Relaxed structures: P-4m2 HgCdTe2(100) [zincblende (110)] on F-43m ZnS(110)

2 cells of HgCdTe2(100) on 3 of ZnS(110), with [001] along [1-1-2]; the film is strained by +0.9% and +0.3% in the plane and −0.4% along its normal. The learned potential PET-MAD placed the film on the substrate, for up to three pairs of terminations. DFT then relaxed up to 6 Å on each side of the interface, with the rest of the substrate held and the rest of the film rigid, and the same atoms of each slab alone.

The strained slab of P-4m2 HgCdTe2(100) [zincblende (110)] alone (10 Cd, 10 Hg and 20 Te atoms), relaxed in r2SCAN+rVV10:
40
Lattice="3.7975 5.3705 0 -7.595 5.3705 0 0 0 34.56" pbc="T T F"
Te 0.103 3.301 6.755
Te -3.695 5.987 6.755
Cd -2.542 3.59 7.567
Cd -6.339 6.275 7.567
Hg 0.943 4.484 9.149
Hg -2.855 7.17 9.149
Te 0.009 7.194 9.305
Te -3.789 9.88 9.306
Cd -2.802 3.231 11.552
Te 0.033 3.213 11.554
Cd -6.6 5.916 11.552
Te -3.764 5.898 11.554
Te 0.059 7.239 13.848
Te -3.738 9.924 13.848
Hg 1.017 4.56 13.851
Hg -2.781 7.245 13.851
Cd -2.802 3.231 16.144
Te 0.033 3.213 16.146
Cd -6.6 5.916 16.144
Te -3.764 5.898 16.146
Hg 1.017 4.56 18.443
Hg -2.781 7.245 18.443
Te 0.059 7.239 18.44
Te -3.738 9.924 18.44
Cd -2.802 3.231 20.736
Te 0.033 3.213 20.738
Cd -6.6 5.916 20.736
Te -3.764 5.898 20.738
Hg 1.017 4.56 23.035
Hg -2.781 7.245 23.035
Te 0.059 7.239 23.032
Te -3.738 9.924 23.032
Te 0.015 3.162 25.308
Te -3.783 5.847 25.308
Cd -2.831 3.167 25.394
Cd -6.629 5.852 25.394
Hg 1.277 4.933 27.037
Hg -2.521 7.618 27.037
Te 0.133 7.346 27.817
Te -3.664 10.031 27.817

The interface (10 Cd, 10 Hg, 30 S, 20 Te and 30 Zn atoms), relaxed in r2SCAN+rVV10:
100
Lattice="3.7975 5.3705 0 -7.595 5.3705 0 0 0 56" pbc="T T F"
S -3.799 4.121 7.556
S -0.002 4.121 7.556
S -3.799 9.491 7.556
Zn -1.902 3.067 8.121
Zn 1.896 3.067 8.121
Zn -1.902 8.438 8.121
Zn -3.796 5.366 9.496
Zn 0.002 5.366 9.496
Zn -3.796 10.737 9.496
S -1.898 1.343 9.598
S -5.695 6.714 9.598
S -1.898 6.714 9.598
Zn -1.898 2.696 11.504
Zn 1.9 2.696 11.504
S -3.796 4.047 11.454
S 0.001 4.047 11.454
Zn -1.898 8.066 11.504
S -3.796 9.418 11.454
Zn 0 0 13.374
S -1.899 1.343 13.374
Zn -3.798 5.37 13.374
Zn 0 5.37 13.374
S -5.696 6.713 13.374
S -1.899 6.713 13.374
Zn -1.899 2.685 15.273
Zn 1.899 2.685 15.273
S -3.797 4.028 15.273
S 0 4.028 15.273
Zn -1.899 8.056 15.273
S -3.798 9.398 15.273
Zn 0 0 17.172
S -1.899 1.343 17.172
Zn -3.798 5.37 17.172
Zn 0 5.37 17.172
S -5.696 6.713 17.172
S -1.899 6.713 17.172
Zn -1.899 2.685 19.071
Zn 1.899 2.685 19.071
S -3.797 4.028 19.071
S 0 4.028 19.071
Zn -1.899 8.056 19.071
S -3.798 9.398 19.071
Zn 0.005 0.018 20.932
Zn -0.01 5.381 20.94
S -1.904 1.352 20.983
Zn -3.779 5.368 20.983
S -5.684 6.715 20.959
S -1.892 6.741 20.999
S -0.015 3.987 22.824
S -3.776 9.387 22.824
Zn -1.939 2.674 22.931
S -3.782 4.07 22.926
Zn -5.671 8.052 22.876
Zn -1.862 8.054 22.96
Zn 0.017 0.368 24.287
Zn -0.046 5.68 24.311
Zn -3.741 5.617 24.664
S 1.868 6.726 24.847
S -5.679 6.815 24.796
S -1.846 6.852 24.926
Te -3.955 4.729 27.385
Te 0.041 2.496 27.52
Hg -6.572 5.382 28.126
Hg -2.59 2.406 28.178
Cd -3.042 6.135 29.666
Cd 0.906 3.597 29.916
Te -0.202 6.182 29.931
Te -3.879 8.865 29.873
Te -0.09 2.207 32.148
Te -3.887 4.893 32.148
Hg -2.929 2.213 32.151
Hg -6.727 4.899 32.151
Cd 0.847 3.57 34.444
Te -0.116 6.237 34.446
Cd -2.951 6.255 34.444
Te -3.913 8.922 34.446
Hg -2.929 2.213 36.743
Te -0.09 2.207 36.74
Hg -6.727 4.899 36.743
Te -3.887 4.893 36.74
Cd 0.847 3.57 39.035
Te -0.116 6.237 39.038
Cd -2.951 6.255 39.035
Te -3.913 8.922 39.038
Hg -2.929 2.213 41.335
Te -0.09 2.207 41.332
Hg -6.727 4.899 41.335
Te -3.887 4.893 41.332
Cd 0.847 3.57 43.627
Te -0.116 6.237 43.63
Cd -2.951 6.255 43.627
Te -3.913 8.922 43.63
Te -0.14 2.17 45.877
Te -3.937 4.855 45.877
Hg -3.01 2.138 46.034
Hg -6.808 4.823 46.034
Cd 1.098 3.926 47.634
Cd -2.699 6.611 47.634
Te -0.038 6.347 48.44
Te -3.836 9.032 48.44

The strained slab of P-4m2 HgCdTe2(100) [zincblende (110)] alone (10 Cd, 10 Hg and 20 Te atoms), relaxed in r2SCAN+rVV10:
40
Lattice="3.7975 5.3705 0 -7.595 5.3705 0 0 0 34.56" pbc="T T F"
Te -0.021 2.294 6.757
Te -3.819 4.979 6.757
Hg -2.655 2.597 7.559
Hg -6.453 5.282 7.558
Cd 0.831 3.505 9.148
Cd -2.967 6.19 9.148
Te -0.125 6.18 9.272
Te -3.923 8.865 9.272
Hg -2.919 2.213 11.525
Te -0.08 2.207 11.523
Hg -6.717 4.899 11.525
Te -3.877 4.893 11.523
Cd 0.857 3.57 13.818
Te -0.106 6.237 13.82
Cd -2.941 6.255 13.818
Te -3.903 8.922 13.82
Hg -2.919 2.213 16.117
Te -0.08 2.207 16.114
Hg -6.717 4.899 16.117
Te -3.877 4.893 16.114
Cd 0.857 3.57 18.41
Te -0.106 6.237 18.412
Cd -2.941 6.255 18.41
Te -3.903 8.922 18.412
Hg -2.919 2.213 20.709
Te -0.08 2.207 20.706
Hg -6.717 4.899 20.709
Te -3.877 4.893 20.706
Cd 0.857 3.57 23.002
Te -0.106 6.237 23.004
Cd -2.941 6.255 23.002
Te -3.903 8.922 23.004
Te -0.13 2.17 25.252
Te -3.927 4.855 25.252
Hg -3 2.138 25.408
Hg -6.798 4.823 25.408
Cd 1.108 3.926 27.009
Cd -2.689 6.611 27.009
Te -0.028 6.347 27.815
Te -3.826 9.032 27.815
